Relaxed structures from a DFT study of a free-standing (101) film of 6 cation layers cut from tetragonal (P42/nmc) Hf0.5Zr0.5O2; indexed on a 3.6 × 3.6 × 5.2 Å cell, Hf and Zr in alternate planes, 1×2 cell, bare

They can include metastable forms, forms that only their symmetry keeps from distorting, and reference structures, such as a clean host or a free molecule. Many lattices were held, and may come from another functional. Learned potentials proposed many of the starting structures, and made any amorphous part.

A film (24 Hf, 96 O and 24 Zr atoms), relaxed in r2SCAN+rVV10:
144
Lattice="7.1594 0 0 7.1594 12.5941 0 0 0 30.6" pbc="T T F"
O 0.19 0.189 7.02
O 3.81 0.164 6.994
O 6.971 6.483 7.017
O 10.519 6.462 6.996
O 5.262 3.698 7.261
O 8.837 3.687 7.27
O 9.064 9.995 7.261
O 12.65 9.986 7.269
Hf 3.47 4.631 7.888
Hf 7.043 4.633 7.889
Hf 7.284 10.931 7.889
Hf 10.858 10.929 7.888
Zr 1.613 1.436 7.97
Zr 5.206 1.407 7.958
Zr 5.554 7.73 7.969
Zr 9.122 7.705 7.959
O 3.483 2.27 8.548
O 10.844 8.569 8.548
O 7.054 2.288 8.561
O 7.272 8.582 8.56
O 5.243 5.838 8.787
O 8.837 5.828 8.799
O 9.083 12.136 8.786
O 12.646 12.125 8.801
O 3.491 4.41 9.947
O 7.059 4.42 9.941
O 7.268 10.716 9.939
O 10.834 10.708 9.947
O 1.707 1.669 10.215
O 5.292 1.662 10.223
O 5.459 7.965 10.216
O 9.035 7.959 10.222
Hf 3.503 2.535 10.806
Hf 7.077 2.547 10.814
Zr 5.385 5.666 10.841
Hf 7.249 8.844 10.813
Hf 10.824 8.832 10.806
Zr 8.941 11.963 10.84
Zr 8.97 5.672 10.851
Zr 12.515 11.97 10.852
O 3.563 0.247 11.435
O 7.15 0.242 11.441
O 7.177 6.54 11.441
O 10.762 6.543 11.435
O 5.305 3.773 11.695
O 8.865 3.776 11.69
O 9.02 10.07 11.694
O 12.62 10.073 11.689
O 7.085 2.347 12.891
O 3.499 2.351 12.872
O 7.241 8.645 12.89
O 10.828 8.649 12.872
O 5.379 5.914 13.187
O 8.972 5.926 13.185
O 8.948 12.211 13.187
O 12.514 12.224 13.185
Hf 3.573 0.494 13.772
Hf 7.161 0.474 13.751
Zr 5.358 3.631 13.778
Zr 8.932 3.614 13.767
Hf 7.166 6.772 13.751
Hf 10.754 6.791 13.771
Zr 8.968 9.929 13.778
Zr 12.554 9.912 13.766
O 3.556 4.476 14.376
O 7.149 4.495 14.356
O 7.177 10.793 14.355
O 10.77 10.773 14.376
O 1.73 1.736 14.642
O 5.266 1.75 14.643
O 5.436 8.034 14.641
O 9.059 8.048 14.642
O 3.5 0.291 15.842
O 7.081 0.312 15.805
O 7.246 6.61 15.805
O 10.827 6.588 15.842
O 5.373 3.917 16.119
O 8.912 3.87 16.117
O 8.953 10.215 16.118
O 12.573 10.167 16.116
Zr 1.754 1.595 16.722
Zr 5.309 1.558 16.702
Hf 3.541 4.7 16.69
Hf 7.148 4.765 16.713
Zr 5.413 7.893 16.721
Zr 9.017 7.857 16.701
Hf 10.785 10.997 16.69
Hf 7.178 11.061 16.714
O 3.545 2.481 17.246
O 10.782 8.779 17.245
O 7.092 2.432 17.32
O 7.234 8.73 17.32
O 5.528 6.028 17.61
O 9.017 5.98 17.576
O 8.798 12.324 17.611
O 12.469 12.276 17.577
O 7.283 4.547 18.807
O 3.662 4.581 18.751
O 7.044 10.844 18.808
O 10.664 10.878 18.752
O 5.265 1.788 19.037
O 9.062 8.086 19.037
O 1.772 1.929 19.052
O 5.395 8.227 19.051
Hf 7.057 2.635 19.562
Hf 7.268 8.932 19.564
Hf 3.546 2.735 19.716
Zr 5.503 5.778 19.656
Zr 9.067 5.845 19.678
Hf 10.78 9.031 19.717
Zr 8.823 12.074 19.657
Zr 12.418 12.142 19.679
O 7.07 0.453 20.203
O 7.255 6.75 20.201
O 3.427 0.407 20.292
O 10.899 6.705 20.291
O 5.432 3.888 20.486
O 8.894 10.185 20.488
O 9.213 4.028 20.641
O 12.274 10.325 20.642
O 7.292 2.576 21.607
O 7.035 8.871 21.608
O 3.761 2.479 21.771
O 10.567 8.777 21.771
O 5.56 6.002 21.893
O 9.053 6.276 21.937
O 8.766 12.299 21.894
O 12.432 12.572 21.939
Hf 3.339 0.546 22.441
Hf 10.987 6.843 22.441
Hf 7.036 0.747 22.523
Hf 7.291 7.042 22.525
Zr 5.568 3.732 22.61
Zr 8.758 10.028 22.612
Zr 9.091 3.72 22.655
Zr 12.394 10.016 22.656
O 7.351 4.711 23.241
O 3.703 4.751 23.213
O 6.976 11.006 23.241
O 10.623 11.048 23.214
O 1.897 1.781 23.405
O 5.27 8.077 23.406
O 5.84 2.02 23.606
O 8.488 8.315 23.606

A film (24 Hf, 96 O and 24 Zr atoms), relaxed in r2SCAN+rVV10:
144
Lattice="7.1594 0 0 7.1594 12.5941 0 0 0 30.6" pbc="T T F"
O 0.232 0.145 6.987
O 3.758 0.178 7.024
O 6.933 6.45 6.996
O 10.54 6.468 7.015
O 5.25 3.673 7.269
O 8.833 3.686 7.257
O 9.066 9.972 7.267
O 12.636 9.982 7.259
Hf 3.453 4.62 7.889
Hf 7.042 4.618 7.886
Hf 7.273 10.914 7.888
Hf 10.857 10.917 7.888
Zr 1.62 1.388 7.954
Zr 5.182 1.427 7.971
Zr 5.537 7.694 7.959
Zr 9.128 7.717 7.967
O 7.056 2.251 8.546
O 7.259 8.559 8.545
O 3.464 2.278 8.561
O 10.846 8.566 8.561
O 5.249 5.817 8.798
O 8.816 5.825 8.787
O 9.057 12.109 8.803
O 12.659 12.125 8.783
O 3.472 4.407 9.941
O 7.062 4.395 9.943
O 7.245 10.694 9.949
O 10.844 10.702 9.937
O 1.706 1.648 10.224
O 5.278 1.657 10.214
O 5.451 7.947 10.221
O 9.032 7.952 10.216
Hf 3.489 2.536 10.815
Hf 7.076 2.521 10.805
Zr 5.383 5.659 10.848
Zr 8.959 5.655 10.841
Hf 7.238 8.819 10.807
Hf 10.823 8.831 10.814
Zr 12.515 11.95 10.837
Zr 8.928 11.958 10.853
O 3.564 0.227 11.442
O 7.135 0.235 11.435
O 7.175 6.528 11.436
O 10.751 6.528 11.44
O 5.278 3.764 11.691
O 8.876 3.761 11.696
O 9.036 10.061 11.69
O 12.592 10.057 11.697
O 3.497 2.334 12.891
O 7.071 2.339 12.873
O 7.243 8.635 12.873
O 10.813 8.632 12.892
O 5.384 5.914 13.188
O 8.952 5.903 13.189
O 8.927 12.212 13.187
O 12.521 12.199 13.19
Hf 3.575 0.461 13.754
Hf 7.145 0.483 13.774
Zr 5.345 3.604 13.768
Zr 8.93 3.619 13.78
Hf 7.166 6.778 13.774
Hf 10.738 6.76 13.755
Zr 8.967 9.9 13.769
Zr 12.541 9.917 13.78
O 3.561 4.482 14.359
O 7.129 4.464 14.379
O 7.183 10.759 14.38
O 10.75 10.78 14.358
O 1.678 1.74 14.646
O 5.302 1.726 14.645
O 5.473 8.037 14.646
O 9.009 8.023 14.646
O 3.494 0.301 15.808
O 7.072 0.278 15.845
O 7.239 6.575 15.845
O 10.819 6.598 15.808
O 5.325 3.859 16.121
O 8.945 3.906 16.124
O 8.986 10.156 16.121
O 12.526 10.202 16.125
Zr 1.721 1.549 16.706
Zr 5.325 1.584 16.726
Hf 7.113 4.689 16.696
Hf 3.561 4.752 16.719
Zr 5.431 7.846 16.706
Zr 8.985 7.881 16.726
Hf 7.198 10.986 16.696
Hf 10.75 11.05 16.719
O 3.504 2.421 17.325
O 7.116 2.469 17.252
O 10.806 8.717 17.325
O 7.195 8.767 17.252
O 5.43 5.97 17.582
O 9.1 6.017 17.616
O 8.881 12.267 17.582
O 12.371 12.314 17.616
O 3.696 4.535 18.812
O 7.234 4.57 18.757
O 10.616 10.832 18.812
O 7.077 10.867 18.758
O 1.677 1.778 19.043
O 5.474 8.076 19.043
O 5.344 1.918 19.058
O 8.967 8.215 19.058
Hf 3.47 2.624 19.57
Hf 10.84 8.921 19.57
Hf 7.117 2.724 19.723
Zr 5.479 5.834 19.684
Zr 9.074 5.767 19.663
Hf 7.193 9.02 19.723
Zr 8.831 12.131 19.684
Zr 12.395 12.064 19.664
O 3.482 0.441 20.209
O 10.828 6.738 20.208
O 6.999 0.396 20.299
O 7.311 6.693 20.299
O 9.005 3.878 20.493
O 12.465 10.175 20.494
O 5.625 4.017 20.648
O 8.687 10.314 20.647
O 3.704 2.563 21.614
O 10.607 8.859 21.614
O 7.333 2.469 21.777
O 6.98 8.766 21.777
O 9.132 5.993 21.901
O 5.466 6.264 21.945
O 12.338 12.29 21.901
O 8.844 12.56 21.945
Hf 6.911 0.536 22.448
Hf 7.4 6.833 22.449
Hf 3.447 0.734 22.53
Hf 10.863 7.031 22.532
Zr 9.14 3.721 22.617
Zr 12.329 10.018 22.618
Zr 5.504 3.709 22.662
Zr 8.806 10.005 22.662
O 3.763 4.7 23.247
O 7.275 4.741 23.22
O 7.035 11.037 23.221
O 10.548 10.995 23.247
O 5.471 1.772 23.414
O 8.84 8.068 23.414
O 2.251 2.008 23.612
O 4.901 8.304 23.613

A film (24 Hf, 96 O and 24 Zr atoms), relaxed in r2SCAN+rVV10:
144
Lattice="7.1594 0 0 7.1594 12.5941 0 0 0 30.6" pbc="T T F"
O 3.349 0.15 6.989
O 6.981 0.184 7.025
O 3.821 6.447 6.986
O 7.342 6.484 7.026
O 5.493 3.678 7.27
O 9.064 3.694 7.257
O 8.836 9.974 7.271
O 12.423 9.99 7.257
Hf 3.699 4.623 7.886
Hf 7.287 4.627 7.888
Hf 7.042 10.923 7.89
Hf 10.63 10.919 7.887
Zr 1.96 1.392 7.956
Zr 5.558 1.433 7.972
Zr 5.21 7.689 7.954
Zr 8.77 7.733 7.972
O 3.684 2.259 8.543
O 10.645 8.555 8.544
O 7.276 2.281 8.564
O 7.052 8.582 8.564
O 5.484 5.818 8.803
O 9.087 5.835 8.782
O 8.841 12.115 8.803
O 12.4 12.13 8.784
O 3.673 4.4 9.946
O 7.272 4.414 9.938
O 7.057 10.711 9.941
O 10.653 10.697 9.947
O 1.877 1.653 10.224
O 5.461 1.663 10.215
O 5.293 7.95 10.224
O 8.867 7.96 10.214
Hf 3.664 2.526 10.804
Hf 7.252 2.542 10.815
Zr 8.942 5.659 10.836
Hf 7.076 8.839 10.817
Hf 10.664 8.822 10.805
Zr 12.545 11.956 10.839
Zr 5.356 5.666 10.853
Zr 8.971 11.962 10.853
O 3.605 0.238 11.435
O 7.177 0.236 11.441
O 7.151 6.532 11.441
O 10.722 6.536 11.434
O 5.464 3.77 11.691
O 9.019 3.767 11.695
O 8.863 10.066 11.692
O 12.467 10.063 11.696
O 3.669 2.345 12.871
O 7.243 2.34 12.892
O 7.085 8.636 12.893
O 10.658 8.641 12.871
O 5.355 5.921 13.187
O 8.95 5.907 13.188
O 8.973 12.218 13.187
O 12.539 12.204 13.189
Hf 3.596 0.489 13.774
Hf 7.166 0.467 13.753
Zr 5.396 3.609 13.768
Zr 8.969 3.625 13.779
Hf 7.163 6.763 13.753
Hf 10.732 6.785 13.775
Zr 8.933 9.905 13.769
Zr 12.519 9.921 13.781
O 3.612 4.469 14.379
O 7.179 4.489 14.356
O 7.15 10.786 14.357
O 10.716 10.765 14.379
O 1.903 1.746 14.646
O 5.436 1.731 14.644
O 5.264 8.042 14.647
O 8.891 8.027 14.645
O 3.669 0.284 15.845
O 7.247 0.307 15.807
O 7.081 6.603 15.807
O 10.659 6.58 15.846
O 5.416 3.865 16.12
O 8.954 3.912 16.123
O 8.913 10.161 16.121
O 12.534 10.208 16.123
Zr 1.859 1.555 16.705
Zr 5.415 1.589 16.725
Hf 3.627 4.693 16.695
Hf 7.179 4.758 16.72
Zr 5.31 7.85 16.706
Zr 8.914 7.886 16.726
Hf 10.701 10.991 16.694
Hf 7.15 11.056 16.718
O 3.624 2.475 17.25
O 7.235 2.427 17.325
O 7.093 8.722 17.325
O 10.705 8.772 17.251
O 5.31 5.974 17.582
O 8.798 6.022 17.616
O 9.018 12.272 17.58
O 12.689 12.32 17.615
O 7.045 4.541 18.813
O 3.505 4.575 18.756
O 7.285 10.838 18.811
O 10.823 10.873 18.755
O 1.903 1.784 19.042
O 5.266 8.081 19.043
O 5.396 1.924 19.057
O 8.932 8.22 19.058
Hf 7.269 2.629 19.571
Hf 7.059 8.927 19.57
Hf 3.622 2.729 19.721
Zr 5.259 5.839 19.684
Zr 8.823 5.772 19.664
Hf 10.706 9.026 19.72
Zr 9.069 12.137 19.682
Zr 12.664 12.07 19.663
O 7.258 0.447 20.207
O 7.07 6.744 20.209
O 3.741 0.401 20.297
O 10.587 6.697 20.298
O 8.893 3.883 20.495
O 12.594 10.181 20.493
O 5.116 4.022 20.646
O 9.213 10.319 20.646
O 7.035 2.566 21.615
O 7.293 8.865 21.614
O 3.409 2.475 21.775
O 10.921 8.771 21.775
O 8.766 5.999 21.902
O 5.273 6.269 21.946
O 12.721 12.297 21.901
O 9.055 12.566 21.944
Hf 3.829 0.542 22.448
Hf 10.499 6.839 22.447
Hf 7.294 0.738 22.532
Hf 7.035 7.037 22.531
Zr 8.757 3.726 22.618
Zr 12.729 10.025 22.617
Zr 5.233 3.713 22.661
Zr 9.094 10.011 22.66
O 3.463 4.745 23.22
O 6.976 4.703 23.247
O 7.352 11.003 23.246
O 10.864 11.043 23.219
O 5.267 1.777 23.415
O 9.06 8.075 23.413
O 1.331 2.012 23.614
O 5.839 8.312 23.613

A film (24 Hf, 96 O and 24 Zr atoms), relaxed in r2SCAN+rVV10:
144
Lattice="7.1594 0 0 7.1594 12.5941 0 0 0 30.6" pbc="T T F"
O 3.352 0.149 6.99
O 6.998 0.184 7.034
O 3.74 6.472 7.02
O 7.345 6.46 7.004
O 5.461 3.678 7.27
O 9.048 3.687 7.261
O 8.828 9.978 7.265
O 12.421 9.979 7.266
Hf 3.671 4.621 7.886
Hf 7.262 4.621 7.893
Hf 7.046 10.916 7.888
Hf 10.621 10.916 7.893
Zr 1.943 1.383 7.955
Zr 5.541 1.426 7.974
Zr 5.184 7.71 7.969
Zr 8.769 7.696 7.96
O 3.668 2.246 8.552
O 7.259 2.287 8.559
O 7.048 8.554 8.56
O 10.623 8.576 8.552
O 5.459 5.823 8.79
O 9.031 5.815 8.801
O 8.857 12.105 8.808
O 12.409 12.125 8.783
O 3.64 4.397 9.939
O 7.076 10.7 9.936
O 7.209 4.41 9.952
O 10.675 10.7 9.957
O 1.857 1.649 10.224
O 5.449 1.656 10.215
O 8.859 7.948 10.222
O 5.273 7.952 10.217
Hf 3.654 2.522 10.805
Hf 7.239 2.535 10.813
Zr 5.328 5.651 10.842
Hf 7.064 8.827 10.811
Hf 10.641 8.823 10.809
Zr 12.547 11.951 10.84
Zr 8.905 5.662 10.855
Zr 8.975 11.955 10.858
O 3.606 0.24 11.435
O 7.181 0.225 11.443
O 7.112 6.535 11.439
O 10.698 6.526 11.438
O 5.386 3.761 11.698
O 8.962 3.765 11.693
O 8.903 10.059 11.695
O 12.507 10.059 11.697
O 3.579 2.342 12.877
O 7.167 2.337 12.887
O 7.137 8.634 12.89
O 10.716 8.639 12.876
O 5.331 5.905 13.19
O 8.917 5.916 13.187
O 8.972 12.205 13.189
O 12.537 12.209 13.189
Hf 3.597 0.484 13.772
Hf 7.177 0.466 13.755
Zr 5.336 3.619 13.778
Zr 8.914 3.604 13.773
Hf 7.118 6.766 13.758
Hf 10.705 6.779 13.771
Zr 8.961 9.912 13.781
Zr 12.546 9.904 13.772
O 3.541 4.468 14.378
O 7.131 4.48 14.362
O 7.169 10.781 14.36
O 10.757 10.76 14.38
O 1.777 1.728 14.647
O 5.326 1.735 14.643
O 5.361 8.025 14.645
O 8.976 8.031 14.646
O 3.535 0.283 15.841
O 7.117 0.302 15.812
O 7.181 6.599 15.812
O 10.767 6.58 15.842
O 5.351 3.9 16.124
O 8.896 3.863 16.123
O 8.947 10.198 16.123
O 12.564 10.16 16.123
Zr 1.743 1.582 16.727
Zr 5.299 1.551 16.707
Hf 3.527 4.696 16.7
Hf 7.128 4.751 16.716
Zr 8.999 7.848 16.709
Zr 5.394 7.879 16.726
Hf 7.171 11.049 16.716
Hf 10.772 10.992 16.698
O 7.085 2.422 17.324
O 3.535 2.468 17.256
O 7.213 8.718 17.325
O 10.763 8.766 17.255
O 5.469 6.008 17.611
O 8.975 5.973 17.583
O 8.829 12.305 17.611
O 12.483 12.27 17.583
O 7.249 4.538 18.808
O 3.624 4.569 18.761
O 7.05 10.835 18.808
O 10.673 10.867 18.76
O 5.254 1.781 19.045
O 9.044 8.078 19.046
O 1.756 1.91 19.058
O 5.382 8.208 19.057
Hf 7.046 2.628 19.572
Hf 7.252 8.925 19.572
Hf 3.53 2.722 19.719
Zr 5.484 5.77 19.663
Zr 9.048 5.832 19.685
Hf 10.768 9.019 19.72
Zr 8.813 12.067 19.663
Zr 12.408 12.13 19.684
O 7.059 0.44 20.21
O 7.237 6.737 20.209
O 3.419 0.396 20.298
O 10.878 6.693 20.298
O 5.41 3.881 20.493
O 8.888 10.178 20.495
O 9.177 4.008 20.642
O 12.28 10.306 20.642
O 7.266 2.561 21.616
O 7.031 8.858 21.616
O 3.741 2.47 21.774
O 10.56 8.768 21.775
O 5.541 5.995 21.902
O 9.037 6.257 21.944
O 8.756 12.292 21.902
O 12.419 12.553 21.945
Hf 3.328 0.538 22.449
Hf 10.97 6.835 22.449
Hf 7.021 0.733 22.531
Hf 7.276 7.03 22.532
Zr 5.547 3.719 22.617
Zr 8.749 10.017 22.618
Zr 9.072 3.71 22.66
Zr 12.383 10.007 22.66
O 3.684 4.739 23.219
O 7.33 4.698 23.248
O 6.967 10.994 23.248
O 10.612 11.036 23.221
O 1.881 1.774 23.412
O 5.258 8.07 23.413
O 5.813 2.002 23.61
O 8.486 8.299 23.61

A film (24 Hf, 96 O and 24 Zr atoms), relaxed in r2SCAN+rVV10:
144
Lattice="7.1594 0 0 7.1594 12.5941 0 0 0 30.6" pbc="T T F"
O 0.18 0.186 7.004
O 3.76 0.186 7.003
O 6.979 6.482 7.004
O 10.556 6.481 7.001
O 5.266 3.698 7.253
O 8.846 3.698 7.253
O 9.053 9.996 7.253
O 12.633 9.996 7.253
Hf 3.475 4.637 7.88
Hf 7.055 4.635 7.878
Hf 7.265 10.933 7.879
Hf 10.844 10.934 7.88
Zr 1.618 1.421 7.953
Zr 5.198 1.422 7.954
Zr 5.542 7.719 7.953
Zr 9.121 7.718 7.953
O 3.477 2.284 8.544
O 7.057 2.285 8.545
O 7.262 8.583 8.544
O 10.842 8.58 8.543
O 5.271 5.835 8.784
O 8.857 5.834 8.784
O 9.045 12.131 8.785
O 12.621 12.132 8.784
O 3.516 4.419 9.937
O 7.096 4.421 9.933
O 7.222 10.718 9.934
O 10.803 10.715 9.936
O 1.708 1.668 10.209
O 5.289 1.67 10.208
O 5.453 7.965 10.208
O 9.03 7.967 10.207
Hf 3.495 2.542 10.798
Hf 7.075 2.547 10.8
Zr 5.398 5.673 10.838
Zr 8.981 5.67 10.837
Hf 7.244 8.844 10.8
Hf 10.825 8.838 10.798
Zr 8.921 11.971 10.839
Zr 12.498 11.967 10.836
O 7.126 0.247 11.43
O 3.548 0.251 11.427
O 7.193 6.544 11.43
O 10.771 6.548 11.426
O 5.35 3.779 11.684
O 8.92 3.777 11.686
O 8.968 10.076 11.684
O 12.557 10.074 11.687
O 3.568 2.357 12.868
O 7.144 2.353 12.877
O 7.176 8.651 12.876
O 10.751 8.654 12.868
O 5.39 5.929 13.177
O 8.979 5.922 13.179
O 8.929 12.226 13.178
O 12.499 12.218 13.18
Hf 7.13 0.484 13.747
Hf 7.188 6.781 13.747
Hf 3.555 0.498 13.761
Zr 5.397 3.621 13.762
Zr 8.973 3.633 13.77
Hf 10.764 6.795 13.761
Zr 8.922 9.919 13.762
Zr 12.505 9.93 13.77
O 3.608 4.482 14.368
O 7.179 4.498 14.351
O 7.14 10.794 14.352
O 10.71 10.779 14.369
O 5.373 1.744 14.636
O 1.823 1.75 14.634
O 5.337 8.047 14.634
O 8.946 8.041 14.636
O 3.616 0.299 15.831
O 7.191 0.317 15.803
O 7.128 6.615 15.803
O 10.704 6.597 15.831
O 5.413 3.879 16.113
O 8.958 3.916 16.113
O 8.906 10.175 16.114
O 12.52 10.212 16.114
Zr 1.85 1.567 16.697
Zr 5.405 1.598 16.716
Hf 3.622 4.712 16.689
Hf 7.18 4.766 16.706
Zr 5.309 7.864 16.697
Zr 8.913 7.895 16.716
Hf 10.696 11.009 16.69
Hf 7.138 11.063 16.706
O 3.614 2.484 17.247
O 10.704 8.78 17.248
O 7.223 2.438 17.314
O 7.096 8.734 17.315
O 5.333 5.989 17.573
O 8.842 6.023 17.6
O 8.986 12.286 17.573
O 12.636 12.32 17.6
O 3.526 4.585 18.751
O 7.061 4.555 18.797
O 7.259 10.852 18.798
O 10.793 10.882 18.751
O 1.894 1.797 19.036
O 5.393 1.926 19.047
O 5.265 8.094 19.036
O 8.925 8.221 19.049
Hf 7.261 2.645 19.563
Hf 7.057 8.942 19.563
Hf 3.619 2.737 19.708
Zr 5.259 5.848 19.674
Zr 8.823 5.786 19.653
Hf 10.699 9.034 19.708
Zr 9.06 12.146 19.674
Zr 12.655 12.083 19.653
O 7.248 0.456 20.2
O 7.07 6.752 20.202
O 3.73 0.411 20.288
O 10.589 6.708 20.288
O 8.898 3.898 20.483
O 12.58 10.194 20.483
O 5.134 4.023 20.631
O 9.185 10.32 20.631
O 7.044 2.576 21.607
O 7.276 8.873 21.607
O 3.41 2.487 21.763
O 10.91 8.783 21.763
O 8.768 6.011 21.893
O 5.27 6.27 21.935
O 12.711 12.308 21.892
O 9.048 12.569 21.933
Hf 3.821 0.554 22.439
Hf 10.498 6.851 22.44
Hf 7.287 0.747 22.522
Hf 7.031 7.043 22.521
Zr 5.236 3.726 22.649
Zr 8.762 3.734 22.607
Zr 9.082 10.023 22.649
Zr 12.717 10.031 22.606
O 6.979 4.714 23.236
O 3.464 4.754 23.21
O 7.34 11.011 23.237
O 10.854 11.052 23.208
O 5.269 1.789 23.402
O 9.052 8.087 23.403
O 1.339 2.016 23.599
O 5.821 8.313 23.599
